Relaxed point defects in TmPdAl (Pnma)

Each is one defect in a periodic cell, named by the atoms that it adds and removes. Nearby atoms may have rearranged, and its site needn't be the most stable one. Unless it was free, the lattice is the bulk crystal's, which may come from another functional.

One interstitial H atom (Al8HPd8Tm8), relaxed in r2SCAN with the lattice free:
25
Lattice="6.8312 4.3536 0.0865 -6.8312 4.3536 -0.0865 0.0987 -4.3536 7.7429" pbc="T T T"
Al -4.388 3.257 0.324
Al 2.401 3.257 0.469
Pd -1.787 3.257 0.769
Pd 4.93 3.257 0.91
Tm 0.218 1.058 1.328
Tm 0.218 5.456 1.328
Tm -3.163 1.135 2.396
Tm 3.668 1.025 2.482
Pd -5.207 3.257 2.876
Pd 1.663 3.257 2.914
H -3.454 3.257 3.146
Al -0.908 -1.097 3.266
Al -0.898 3.257 3.305
Al 1.041 1.093 4.282
Al 1.041 5.421 4.282
Pd -1.496 1.074 4.71
Pd 5.335 1.086 4.797
Tm 3.301 3.257 5.229
Tm -3.496 3.257 5.26
Tm -0.11 -1.097 6.23
Tm -0.151 3.257 6.268
Pd -4.922 1.069 6.671
Pd 1.909 1.091 6.758
Al -2.363 1.063 7.179
Al 4.468 1.097 7.266
